Relaxed structures from a DFT study of these cases:
- a single Mo adatom on bare TiC(100)
- a 2-atom Mo cluster on bare TiC(100)
- a 3-atom Mo cluster on bare TiC(100)
- a 4-atom Mo cluster on bare TiC(100)
- a 5-atom Mo cluster on bare TiC(100)
- a 6-atom Mo cluster on bare TiC(100)

They can include metastable forms and reference structures, such as a clean host or a free molecule. Learned potentials proposed many of the starting structures, and made any amorphous part.

A slab (C52Mo5Ti52), relaxed in RPBE with the first 52 atoms held:
109
Lattice="11.0156 0 0 0 11.0156 0 0 0 25" pbc="T T F"
C 0 0 2
Ti 2.118 0.424 2
C 4.237 0.847 2
Ti 6.355 1.271 2
C 8.474 1.695 2
Ti 10.592 2.118 2
C 1.695 2.542 2
Ti 3.813 2.966 2
C 5.932 3.389 2
Ti 8.05 3.813 2
C 10.168 4.237 2
Ti 1.271 4.66 2
C 3.389 5.084 2
Ti 5.508 5.508 2
C 7.626 5.932 2
Ti 9.745 6.355 2
C 0.847 6.779 2
Ti 2.966 7.202 2
C 5.084 7.626 2
Ti 7.202 8.05 2
C 9.321 8.474 2
Ti 0.424 8.897 2
C 2.542 9.321 2
Ti 4.66 9.745 2
C 6.779 10.168 2
Ti 8.897 10.592 2
Ti 0 0 4.16
C 2.118 0.424 4.16
Ti 4.237 0.847 4.16
C 6.355 1.271 4.16
Ti 8.474 1.695 4.16
C 10.592 2.118 4.16
Ti 1.695 2.542 4.16
C 3.813 2.966 4.16
Ti 5.932 3.389 4.16
C 8.05 3.813 4.16
Ti 10.168 4.237 4.16
C 1.271 4.66 4.16
Ti 3.389 5.084 4.16
C 5.508 5.508 4.16
Ti 7.626 5.932 4.16
C 9.745 6.355 4.16
Ti 0.847 6.779 4.16
C 2.966 7.202 4.16
Ti 5.084 7.626 4.16
C 7.202 8.05 4.16
Ti 9.321 8.474 4.16
C 0.424 8.897 4.16
Ti 2.542 9.321 4.16
C 4.66 9.745 4.16
Ti 6.779 10.168 4.16
C 8.897 10.592 4.16
Ti 2.113 0.423 6.326
Ti 6.357 1.274 6.312
Ti 10.592 2.113 6.326
Ti 3.816 2.97 6.313
C 5.929 3.391 6.342
Ti 8.046 3.816 6.313
Ti 1.274 4.658 6.312
C 3.391 5.087 6.342
Ti 5.508 5.508 6.309
C 7.624 5.929 6.342
Ti 9.742 6.357 6.312
Ti 2.97 7.2 6.313
C 5.087 7.624 6.342
Ti 7.2 8.046 6.313
Ti 0.423 8.903 6.326
Ti 4.658 9.742 6.312
Ti 8.903 10.592 6.326
C 0 0 6.355
C 4.235 0.848 6.353
C 8.474 1.694 6.371
C 1.694 2.542 6.371
C 10.167 4.235 6.353
C 0.848 6.78 6.353
C 9.322 8.474 6.371
C 2.542 9.322 6.371
C 6.78 10.167 6.353
Ti 4.285 0.865 8.433
Ti 5.917 3.41 8.438
Ti 10.151 4.285 8.433
Ti 3.41 5.098 8.438
Ti 7.606 5.917 8.438
Ti 0.865 6.73 8.433
Ti 5.098 7.606 8.438
Ti 6.73 10.151 8.433
Ti 0 0 8.51
Ti 8.389 1.753 8.478
Ti 1.753 2.626 8.478
Ti 9.262 8.389 8.478
Ti 2.626 9.262 8.478
C 6.339 1.28 8.572
C 3.824 2.982 8.572
C 8.033 3.824 8.572
C 1.28 4.677 8.572
C 5.508 5.508 8.566
C 9.736 6.339 8.572
C 2.982 7.192 8.572
C 7.192 8.033 8.572
C 4.677 9.736 8.572
C 2.163 0.433 8.676
C 10.582 2.163 8.676
C 0.433 8.852 8.676
C 8.852 10.582 8.676
Mo 1.753 0.35 10.636
Mo 10.666 1.753 10.636
Mo 0.35 9.263 10.636
Mo 9.262 10.666 10.636
Mo 0 0 12.405

A slab (C52Mo5Ti52), relaxed in PBEsol with the first 52 atoms held:
109
Lattice="11.0156 0 0 0 11.0156 0 0 0 25" pbc="T T F"
C 0 0 2
Ti 2.118 0.424 2
C 4.237 0.847 2
Ti 6.355 1.271 2
C 8.474 1.695 2
Ti 10.592 2.118 2
C 1.695 2.542 2
Ti 3.813 2.966 2
C 5.932 3.389 2
Ti 8.05 3.813 2
C 10.168 4.237 2
Ti 1.271 4.66 2
C 3.389 5.084 2
Ti 5.508 5.508 2
C 7.626 5.932 2
Ti 9.745 6.355 2
C 0.847 6.779 2
Ti 2.966 7.202 2
C 5.084 7.626 2
Ti 7.202 8.05 2
C 9.321 8.474 2
Ti 0.424 8.897 2
C 2.542 9.321 2
Ti 4.66 9.745 2
C 6.779 10.168 2
Ti 8.897 10.592 2
Ti 0 0 4.16
C 2.118 0.424 4.16
Ti 4.237 0.847 4.16
C 6.355 1.271 4.16
Ti 8.474 1.695 4.16
C 10.592 2.118 4.16
Ti 1.695 2.542 4.16
C 3.813 2.966 4.16
Ti 5.932 3.389 4.16
C 8.05 3.813 4.16
Ti 10.168 4.237 4.16
C 1.271 4.66 4.16
Ti 3.389 5.084 4.16
C 5.508 5.508 4.16
Ti 7.626 5.932 4.16
C 9.745 6.355 4.16
Ti 0.847 6.779 4.16
C 2.966 7.202 4.16
Ti 5.084 7.626 4.16
C 7.202 8.05 4.16
Ti 9.321 8.474 4.16
C 0.424 8.897 4.16
Ti 2.542 9.321 4.16
C 4.66 9.745 4.16
Ti 6.779 10.168 4.16
C 8.897 10.592 4.16
C 0 0 6.29
Ti 2.115 0.424 6.276
C 4.237 0.849 6.299
Ti 6.357 1.274 6.266
C 8.472 1.695 6.314
Ti 10.592 2.115 6.276
C 1.695 2.544 6.314
Ti 3.816 2.97 6.268
C 5.929 3.391 6.291
Ti 8.045 3.816 6.268
C 10.167 4.237 6.299
Ti 1.274 4.659 6.266
C 3.391 5.087 6.291
Ti 5.508 5.508 6.265
C 7.624 5.929 6.291
Ti 9.741 6.357 6.266
C 0.849 6.779 6.299
Ti 2.97 7.199 6.268
C 5.087 7.624 6.291
Ti 7.199 8.045 6.268
C 9.321 8.472 6.314
Ti 0.424 8.901 6.276
C 2.544 9.321 6.314
Ti 4.659 9.741 6.266
C 6.779 10.167 6.299
Ti 8.901 10.592 6.276
Ti 4.285 0.864 8.342
Ti 5.918 3.409 8.346
Ti 10.152 4.285 8.342
Ti 3.409 5.098 8.346
Ti 7.607 5.918 8.346
Ti 0.864 6.731 8.342
Ti 5.097 7.607 8.346
Ti 6.731 10.152 8.342
Ti 0 0 8.393
Ti 8.39 1.753 8.381
Ti 1.753 2.625 8.381
Ti 9.263 8.39 8.381
Ti 2.625 9.263 8.381
C 2.164 0.433 8.539
C 6.339 1.28 8.466
C 10.582 2.164 8.539
C 3.824 2.982 8.467
C 8.033 3.824 8.467
C 1.28 4.677 8.466
C 5.508 5.508 8.459
C 9.736 6.339 8.466
C 2.982 7.192 8.467
C 7.192 8.034 8.467
C 0.433 8.851 8.539
C 4.677 9.736 8.466
C 8.851 10.582 8.539
Mo 1.738 0.347 10.469
Mo 10.669 1.738 10.468
Mo 0.347 9.278 10.468
Mo 9.277 10.669 10.468
Mo 0 0 12.207

A slab (C52Mo6Ti52, net moment 1.8 μB), relaxed in r2SCAN+rVV10 with the first 52 atoms held:
110
Lattice="11.0156 0 0 0 11.0156 0 0 0 25" pbc="T T F"
C 0 0 2
Ti 2.118 0.424 2
C 4.237 0.847 2
Ti 6.355 1.271 2
C 8.474 1.695 2
Ti 10.592 2.118 2
C 1.695 2.542 2
Ti 3.813 2.966 2
C 5.932 3.389 2
Ti 8.05 3.813 2
C 10.168 4.237 2
Ti 1.271 4.66 2
C 3.389 5.084 2
Ti 5.508 5.508 2
C 7.626 5.932 2
Ti 9.745 6.355 2
C 0.847 6.779 2
Ti 2.966 7.202 2
C 5.084 7.626 2
Ti 7.202 8.05 2
C 9.321 8.474 2
Ti 0.424 8.897 2
C 2.542 9.321 2
Ti 4.66 9.745 2
C 6.779 10.168 2
Ti 8.897 10.592 2
Ti 0 0 4.16
C 2.118 0.424 4.16
Ti 4.237 0.847 4.16
C 6.355 1.271 4.16
Ti 8.474 1.695 4.16
C 10.592 2.118 4.16
Ti 1.695 2.542 4.16
C 3.813 2.966 4.16
Ti 5.932 3.389 4.16
C 8.05 3.813 4.16
Ti 10.168 4.237 4.16
C 1.271 4.66 4.16
Ti 3.389 5.084 4.16
C 5.508 5.508 4.16
Ti 7.626 5.932 4.16
C 9.745 6.355 4.16
Ti 0.847 6.779 4.16
C 2.966 7.202 4.16
Ti 5.084 7.626 4.16
C 7.202 8.05 4.16
Ti 9.321 8.474 4.16
C 0.424 8.897 4.16
Ti 2.542 9.321 4.16
C 4.66 9.745 4.16
Ti 6.779 10.168 4.16
C 8.897 10.592 4.16
C 11.011 0.009 6.333
Ti 2.123 0.431 6.281
C 4.237 0.853 6.317
Ti 6.358 1.268 6.292
C 8.472 1.686 6.34
Ti 10.591 2.117 6.298
C 1.695 2.549 6.33
Ti 3.815 2.967 6.287
C 5.933 3.386 6.315
Ti 8.045 3.809 6.282
C 10.169 4.237 6.342
Ti 1.27 4.667 6.291
C 3.385 5.085 6.343
Ti 5.503 5.503 6.283
C 7.622 5.924 6.322
Ti 9.748 6.343 6.283
C 0.851 6.771 6.308
Ti 2.966 7.2 6.287
C 5.079 7.625 6.322
Ti 7.197 8.051 6.276
C 9.311 8.471 6.298
Ti 0.425 8.906 6.307
C 2.552 9.329 6.325
Ti 4.659 9.749 6.283
C 6.782 10.17 6.334
Ti 8.902 10.589 6.292
Ti 0.038 0.063 8.433
Ti 4.249 0.873 8.387
Ti 8.445 1.725 8.412
Ti 1.715 2.518 8.393
Ti 5.931 3.375 8.385
Ti 10.113 4.172 8.422
Ti 3.455 5.041 8.421
Ti 7.561 5.901 8.375
Ti 0.846 6.814 8.401
Ti 5.115 7.632 8.383
Ti 9.242 8.445 8.355
C 0.466 8.929 8.439
Ti 2.601 9.404 8.401
Ti 6.719 10.172 8.405
C 2.13 0.455 8.505
C 6.35 1.272 8.502
C 10.589 2.126 8.508
C 3.827 2.965 8.504
C 8.04 3.788 8.512
C 5.512 5.492 8.496
C 7.174 8.037 8.51
C 4.679 9.762 8.498
C 9.689 6.348 8.57
C 3.004 7.216 8.603
C 1.274 4.641 8.658
C 8.896 10.585 8.702
Mo 0.351 8.758 10.424
Mo 10.049 6.565 10.536
Mo 9.222 9.903 10.521
Mo 1.105 5.19 10.595
Mo 2.525 7.229 10.575
Mo 0.807 7.011 12.268

A slab (C52Mo6Ti52, net moment 3.3 μB), relaxed in r2SCAN+rVV10 with the first 52 atoms held:
110
Lattice="11.0156 0 0 0 11.0156 0 0 0 25" pbc="T T F"
C 0 0 2
Ti 2.118 0.424 2
C 4.237 0.847 2
Ti 6.355 1.271 2
C 8.474 1.695 2
Ti 10.592 2.118 2
C 1.695 2.542 2
Ti 3.813 2.966 2
C 5.932 3.389 2
Ti 8.05 3.813 2
C 10.168 4.237 2
Ti 1.271 4.66 2
C 3.389 5.084 2
Ti 5.508 5.508 2
C 7.626 5.932 2
Ti 9.745 6.355 2
C 0.847 6.779 2
Ti 2.966 7.202 2
C 5.084 7.626 2
Ti 7.202 8.05 2
C 9.321 8.474 2
Ti 0.424 8.897 2
C 2.542 9.321 2
Ti 4.66 9.745 2
C 6.779 10.168 2
Ti 8.897 10.592 2
Ti 0 0 4.16
C 2.118 0.424 4.16
Ti 4.237 0.847 4.16
C 6.355 1.271 4.16
Ti 8.474 1.695 4.16
C 10.592 2.118 4.16
Ti 1.695 2.542 4.16
C 3.813 2.966 4.16
Ti 5.932 3.389 4.16
C 8.05 3.813 4.16
Ti 10.168 4.237 4.16
C 1.271 4.66 4.16
Ti 3.389 5.084 4.16
C 5.508 5.508 4.16
Ti 7.626 5.932 4.16
C 9.745 6.355 4.16
Ti 0.847 6.779 4.16
C 2.966 7.202 4.16
Ti 5.084 7.626 4.16
C 7.202 8.05 4.16
Ti 9.321 8.474 4.16
C 0.424 8.897 4.16
Ti 2.542 9.321 4.16
C 4.66 9.745 4.16
Ti 6.779 10.168 4.16
C 8.897 10.592 4.16
Ti 2.118 0.424 6.301
C 4.237 0.859 6.344
Ti 6.352 1.273 6.294
C 8.473 1.691 6.32
Ti 10.584 2.11 6.283
C 1.699 2.533 6.345
Ti 3.815 2.966 6.289
C 5.928 3.383 6.339
Ti 8.045 3.8 6.282
C 10.159 4.218 6.322
Ti 1.265 4.649 6.298
C 3.395 5.075 6.277
Ti 5.503 5.501 6.297
C 7.626 5.931 6.333
Ti 9.749 6.362 6.298
C 0.841 6.788 6.277
Ti 2.972 7.213 6.298
C 5.093 7.644 6.322
Ti 7.207 8.063 6.282
C 9.324 8.48 6.339
Ti 0.422 8.897 6.289
C 2.538 9.33 6.345
Ti 4.668 9.753 6.282
C 6.779 10.172 6.32
Ti 8.9 10.59 6.294
C -0.001 11.004 6.344
Ti 3.387 5.082 8.325
Ti 0.85 6.781 8.325
Ti 10.996 0.022 8.419
Ti 4.256 0.825 8.419
Ti 8.466 1.674 8.392
Ti 1.658 2.483 8.422
Ti 5.975 3.351 8.434
Ti 10.118 4.169 8.391
Ti 7.626 5.931 8.368
Ti 5.134 7.694 8.391
Ti 9.277 8.512 8.434
Ti 2.579 9.38 8.422
Ti 6.786 10.189 8.392
C 2.118 0.424 8.509
C 6.362 1.27 8.512
C 10.588 2.089 8.512
C 8.046 3.786 8.512
C 1.236 4.649 8.482
C 5.537 5.517 8.513
C 9.715 6.346 8.513
C 3.001 7.214 8.482
C 7.206 8.077 8.512
C 4.664 9.774 8.512
C 8.891 10.594 8.512
C 3.799 2.98 8.732
C 0.438 8.883 8.732
Mo 1.274 5.088 10.43
Mo 2.964 6.774 10.43
Mo 5.235 5.497 10.49
Mo 10.017 6.366 10.49
Mo 3.723 3.836 10.626
Mo 0.513 8.027 10.626

A slab (C52Mo6Ti52, net moment 3.5 μB), relaxed in r2SCAN+rVV10 with the first 52 atoms held:
110
Lattice="11.0156 0 0 0 11.0156 0 0 0 25" pbc="T T F"
C 0 0 2
Ti 2.118 0.424 2
C 4.237 0.847 2
Ti 6.355 1.271 2
C 8.474 1.695 2
Ti 10.592 2.118 2
C 1.695 2.542 2
Ti 3.813 2.966 2
C 5.932 3.389 2
Ti 8.05 3.813 2
C 10.168 4.237 2
Ti 1.271 4.66 2
C 3.389 5.084 2
Ti 5.508 5.508 2
C 7.626 5.932 2
Ti 9.745 6.355 2
C 0.847 6.779 2
Ti 2.966 7.202 2
C 5.084 7.626 2
Ti 7.202 8.05 2
C 9.321 8.474 2
Ti 0.424 8.897 2
C 2.542 9.321 2
Ti 4.66 9.745 2
C 6.779 10.168 2
Ti 8.897 10.592 2
Ti 0 0 4.16
C 2.118 0.424 4.16
Ti 4.237 0.847 4.16
C 6.355 1.271 4.16
Ti 8.474 1.695 4.16
C 10.592 2.118 4.16
Ti 1.695 2.542 4.16
C 3.813 2.966 4.16
Ti 5.932 3.389 4.16
C 8.05 3.813 4.16
Ti 10.168 4.237 4.16
C 1.271 4.66 4.16
Ti 3.389 5.084 4.16
C 5.508 5.508 4.16
Ti 7.626 5.932 4.16
C 9.745 6.355 4.16
Ti 0.847 6.779 4.16
C 2.966 7.202 4.16
Ti 5.084 7.626 4.16
C 7.202 8.05 4.16
Ti 9.321 8.474 4.16
C 0.424 8.897 4.16
Ti 2.542 9.321 4.16
C 4.66 9.745 4.16
Ti 6.779 10.168 4.16
C 8.897 10.592 4.16
Ti 2.106 0.416 6.274
C 4.243 0.833 6.328
Ti 6.363 1.274 6.29
C 8.474 1.693 6.341
Ti 10.587 2.116 6.29
C 1.681 2.536 6.328
Ti 3.807 2.954 6.287
C 5.941 3.382 6.277
Ti 8.047 3.81 6.303
Ti 1.277 4.67 6.29
C 3.378 5.087 6.277
Ti 5.511 5.513 6.307
C 7.631 5.945 6.337
Ti 9.749 6.362 6.292
C 0.843 6.778 6.341
Ti 2.962 7.204 6.3
C 5.089 7.635 6.335
Ti 7.21 8.052 6.285
C 9.322 8.478 6.323
Ti 0.42 8.898 6.286
C 2.539 9.318 6.328
Ti 4.668 9.744 6.287
C 6.782 10.176 6.339
Ti 8.897 10.593 6.291
C -0.001 11.014 6.319
C 10.172 4.241 6.352
Ti 5.924 3.393 8.33
Ti 3.394 5.073 8.329
Ti 4.209 0.776 8.389
Ti 8.519 1.657 8.433
Ti 1.641 2.481 8.392
C 3.777 2.911 8.424
Ti 10.182 4.246 8.405
Ti 7.66 5.999 8.417
Ti 0.8 6.819 8.431
Ti 5.123 7.678 8.412
Ti 9.329 8.496 8.394
Ti 2.521 9.36 8.384
Ti 6.802 10.145 8.409
Ti 11.011 11.001 8.391
C 2.112 0.403 8.51
C 10.593 2.107 8.513
C 5.501 5.494 8.511
C 9.744 6.379 8.514
C 7.207 8.072 8.512
C 0.414 8.905 8.52
C 4.67 9.741 8.502
C 8.906 10.596 8.512
C 8.076 3.833 8.554
C 2.974 7.226 8.556
C 6.365 1.275 8.688
C 1.269 4.669 8.679
Mo 3.897 3.086 10.38
Mo 7.708 3.829 10.513
Mo 5.207 5.053 10.471
Mo 3.104 6.888 10.507
Mo 6.297 2.093 10.598
Mo 2.055 4.913 10.601

A slab (C52Mo6Ti52, net moment 1.8 μB), relaxed in r2SCAN+rVV10 with the first 52 atoms held:
110
Lattice="11.0156 0 0 0 11.0156 0 0 0 25" pbc="T T F"
C 0 0 2
Ti 2.118 0.424 2
C 4.237 0.847 2
Ti 6.355 1.271 2
C 8.474 1.695 2
Ti 10.592 2.118 2
C 1.695 2.542 2
Ti 3.813 2.966 2
C 5.932 3.389 2
Ti 8.05 3.813 2
C 10.168 4.237 2
Ti 1.271 4.66 2
C 3.389 5.084 2
Ti 5.508 5.508 2
C 7.626 5.932 2
Ti 9.745 6.355 2
C 0.847 6.779 2
Ti 2.966 7.202 2
C 5.084 7.626 2
Ti 7.202 8.05 2
C 9.321 8.474 2
Ti 0.424 8.897 2
C 2.542 9.321 2
Ti 4.66 9.745 2
C 6.779 10.168 2
Ti 8.897 10.592 2
Ti 0 0 4.16
C 2.118 0.424 4.16
Ti 4.237 0.847 4.16
C 6.355 1.271 4.16
Ti 8.474 1.695 4.16
C 10.592 2.118 4.16
Ti 1.695 2.542 4.16
C 3.813 2.966 4.16
Ti 5.932 3.389 4.16
C 8.05 3.813 4.16
Ti 10.168 4.237 4.16
C 1.271 4.66 4.16
Ti 3.389 5.084 4.16
C 5.508 5.508 4.16
Ti 7.626 5.932 4.16
C 9.745 6.355 4.16
Ti 0.847 6.779 4.16
C 2.966 7.202 4.16
Ti 5.084 7.626 4.16
C 7.202 8.05 4.16
Ti 9.321 8.474 4.16
C 0.424 8.897 4.16
Ti 2.542 9.321 4.16
C 4.66 9.745 4.16
Ti 6.779 10.168 4.16
C 8.897 10.592 4.16
Ti 2.114 0.416 6.281
C 4.242 0.837 6.334
Ti 6.35 1.274 6.293
C 8.471 1.692 6.335
Ti 10.594 2.114 6.283
C 1.685 2.533 6.325
Ti 3.812 2.956 6.309
C 5.942 3.393 6.3
Ti 8.056 3.811 6.277
C 10.173 4.238 6.324
Ti 1.27 4.663 6.288
C 3.386 5.091 6.312
Ti 5.504 5.519 6.282
C 7.631 5.94 6.322
Ti 9.749 6.36 6.282
C 0.852 6.777 6.344
Ti 2.966 7.196 6.29
C 5.083 7.626 6.344
Ti 7.208 8.055 6.283
C 9.32 8.476 6.316
Ti 0.422 8.897 6.288
C 2.543 9.313 6.332
Ti 4.661 9.747 6.298
C 6.78 10.177 6.341
Ti 8.894 10.594 6.293
C 0 11.009 6.318
Ti 4.201 0.785 8.437
Ti 8.532 1.691 8.406
Ti 1.638 2.459 8.401
C 3.771 2.935 8.438
Ti 6.009 3.414 8.358
Ti 10.138 4.23 8.384
Ti 3.388 5.046 8.405
Ti 7.691 5.962 8.376
Ti 0.781 6.821 8.422
Ti 5.139 7.691 8.424
Ti 9.322 8.487 8.387
Ti 2.523 9.344 8.395
Ti 6.807 10.14 8.413
Ti 11.004 10.991 8.388
C 2.107 0.392 8.505
C 10.575 2.101 8.501
C 8.079 3.826 8.507
C 9.74 6.371 8.499
C 7.212 8.074 8.511
C 0.409 8.898 8.505
C 4.662 9.736 8.511
C 8.902 10.591 8.504
C 1.234 4.647 8.598
C 5.565 5.515 8.576
C 6.358 1.277 8.698
C 2.961 7.223 8.662
Mo 3.883 3.108 10.427
Mo 6.019 1.953 10.528
Mo 5.2 5.296 10.538
Mo 1.712 4.63 10.573
Mo 3.133 6.669 10.601
Mo 3.418 4.851 12.27

A slab (C52Mo6Ti52, net moment 2.2 μB), relaxed in RPBE with the first 52 atoms held:
110
Lattice="11.0156 0 0 0 11.0156 0 0 0 25" pbc="T T F"
C 0 0 2
Ti 2.118 0.424 2
C 4.237 0.847 2
Ti 6.355 1.271 2
C 8.474 1.695 2
Ti 10.592 2.118 2
C 1.695 2.542 2
Ti 3.813 2.966 2
C 5.932 3.389 2
Ti 8.05 3.813 2
C 10.168 4.237 2
Ti 1.271 4.66 2
C 3.389 5.084 2
Ti 5.508 5.508 2
C 7.626 5.932 2
Ti 9.745 6.355 2
C 0.847 6.779 2
Ti 2.966 7.202 2
C 5.084 7.626 2
Ti 7.202 8.05 2
C 9.321 8.474 2
Ti 0.424 8.897 2
C 2.542 9.321 2
Ti 4.66 9.745 2
C 6.779 10.168 2
Ti 8.897 10.592 2
Ti 0 0 4.16
C 2.118 0.424 4.16
Ti 4.237 0.847 4.16
C 6.355 1.271 4.16
Ti 8.474 1.695 4.16
C 10.592 2.118 4.16
Ti 1.695 2.542 4.16
C 3.813 2.966 4.16
Ti 5.932 3.389 4.16
C 8.05 3.813 4.16
Ti 10.168 4.237 4.16
C 1.271 4.66 4.16
Ti 3.389 5.084 4.16
C 5.508 5.508 4.16
Ti 7.626 5.932 4.16
C 9.745 6.355 4.16
Ti 0.847 6.779 4.16
C 2.966 7.202 4.16
Ti 5.084 7.626 4.16
C 7.202 8.05 4.16
Ti 9.321 8.474 4.16
C 0.424 8.897 4.16
Ti 2.542 9.321 4.16
C 4.66 9.745 4.16
Ti 6.779 10.168 4.16
C 8.897 10.592 4.16
Ti 2.107 0.416 6.298
Ti 6.363 1.273 6.308
Ti 10.587 2.117 6.316
Ti 3.808 2.955 6.316
C 5.941 3.383 6.312
Ti 8.048 3.81 6.332
Ti 1.275 4.669 6.31
C 3.379 5.086 6.312
Ti 5.512 5.513 6.339
Ti 9.749 6.361 6.32
Ti 2.961 7.203 6.328
Ti 7.209 8.052 6.312
C 9.322 8.479 6.349
Ti 0.421 8.899 6.312
Ti 4.667 9.743 6.314
Ti 8.896 10.594 6.318
C -0.001 11.014 6.345
C 4.244 0.834 6.356
C 8.472 1.694 6.371
C 1.682 2.538 6.355
C 10.173 4.241 6.38
C 7.631 5.944 6.367
C 0.844 6.778 6.371
C 5.089 7.633 6.364
C 2.539 9.318 6.354
C 6.782 10.177 6.366
Ti 4.209 0.774 8.439
Ti 1.638 2.481 8.442
Ti 5.924 3.39 8.394
Ti 3.394 5.073 8.393
Ti 9.329 8.497 8.443
Ti 2.521 9.36 8.434
Ti 11.01 11.002 8.439
Ti 8.519 1.659 8.488
C 3.778 2.913 8.49
Ti 10.185 4.248 8.459
Ti 7.662 6.002 8.475
Ti 0.802 6.822 8.487
Ti 5.125 7.679 8.468
Ti 6.802 10.146 8.461
C 2.112 0.405 8.583
C 10.591 2.106 8.579
C 8.077 3.828 8.627
C 5.501 5.494 8.588
C 9.744 6.381 8.583
C 2.971 7.226 8.628
C 7.209 8.075 8.582
C 0.414 8.906 8.588
C 4.669 9.74 8.567
C 8.907 10.595 8.579
C 6.362 1.27 8.794
C 1.268 4.666 8.784
Mo 3.891 3.076 10.46
Mo 7.729 3.835 10.6
Mo 5.212 5.056 10.569
Mo 3.099 6.909 10.594
Mo 6.316 2.084 10.711
Mo 2.037 4.929 10.714

A slab (C52Mo6Ti52, net moment 1.2 μB), relaxed in PBEsol with the first 52 atoms held:
110
Lattice="11.0156 0 0 0 11.0156 0 0 0 25" pbc="T T F"
C 0 0 2
Ti 2.118 0.424 2
C 4.237 0.847 2
Ti 6.355 1.271 2
C 8.474 1.695 2
Ti 10.592 2.118 2
C 1.695 2.542 2
Ti 3.813 2.966 2
C 5.932 3.389 2
Ti 8.05 3.813 2
C 10.168 4.237 2
Ti 1.271 4.66 2
C 3.389 5.084 2
Ti 5.508 5.508 2
C 7.626 5.932 2
Ti 9.745 6.355 2
C 0.847 6.779 2
Ti 2.966 7.202 2
C 5.084 7.626 2
Ti 7.202 8.05 2
C 9.321 8.474 2
Ti 0.424 8.897 2
C 2.542 9.321 2
Ti 4.66 9.745 2
C 6.779 10.168 2
Ti 8.897 10.592 2
Ti 0 0 4.16
C 2.118 0.424 4.16
Ti 4.237 0.847 4.16
C 6.355 1.271 4.16
Ti 8.474 1.695 4.16
C 10.592 2.118 4.16
Ti 1.695 2.542 4.16
C 3.813 2.966 4.16
Ti 5.932 3.389 4.16
C 8.05 3.813 4.16
Ti 10.168 4.237 4.16
C 1.271 4.66 4.16
Ti 3.389 5.084 4.16
C 5.508 5.508 4.16
Ti 7.626 5.932 4.16
C 9.745 6.355 4.16
Ti 0.847 6.779 4.16
C 2.966 7.202 4.16
Ti 5.084 7.626 4.16
C 7.202 8.05 4.16
Ti 9.321 8.474 4.16
C 0.424 8.897 4.16
Ti 2.542 9.321 4.16
C 4.66 9.745 4.16
Ti 6.779 10.168 4.16
C 8.897 10.592 4.16
C 5.94 3.384 6.249
C 3.381 5.087 6.249
Ti 2.106 0.415 6.256
C 4.241 0.832 6.303
Ti 6.362 1.273 6.275
C 8.474 1.694 6.317
Ti 10.586 2.116 6.271
C 1.681 2.535 6.302
Ti 3.805 2.952 6.256
Ti 8.05 3.812 6.282
C 10.172 4.241 6.326
Ti 1.275 4.668 6.276
Ti 5.514 5.516 6.287
C 7.633 5.946 6.313
Ti 9.749 6.362 6.274
C 0.843 6.779 6.317
Ti 2.962 7.205 6.279
C 5.09 7.636 6.31
Ti 7.21 8.052 6.267
C 9.323 8.479 6.298
Ti 0.421 8.898 6.269
C 2.539 9.318 6.303
Ti 4.667 9.743 6.269
C 6.782 10.176 6.314
Ti 8.897 10.594 6.273
C 11.014 11.014 6.295
Ti 5.917 3.395 8.285
Ti 3.401 5.068 8.285
Ti 2.521 9.358 8.348
Ti 11.008 11.002 8.349
Ti 4.207 0.774 8.352
Ti 8.513 1.662 8.393
Ti 1.637 2.481 8.354
C 3.778 2.913 8.366
Ti 10.183 4.248 8.37
Ti 7.661 6.002 8.384
Ti 0.807 6.817 8.392
Ti 5.127 7.678 8.378
Ti 9.33 8.496 8.352
Ti 6.802 10.146 8.369
C 2.112 0.403 8.477
C 10.591 2.107 8.478
C 8.07 3.829 8.5
C 5.503 5.495 8.469
C 9.745 6.38 8.48
C 2.974 7.219 8.501
C 7.209 8.075 8.476
C 0.414 8.906 8.482
C 4.67 9.74 8.466
C 8.906 10.596 8.475
C 6.358 1.278 8.647
C 1.276 4.665 8.639
Mo 3.901 3.088 10.295
Mo 7.702 3.83 10.434
Mo 5.211 5.052 10.415
Mo 3.104 6.879 10.43
Mo 6.296 2.088 10.539
Mo 2.049 4.909 10.543
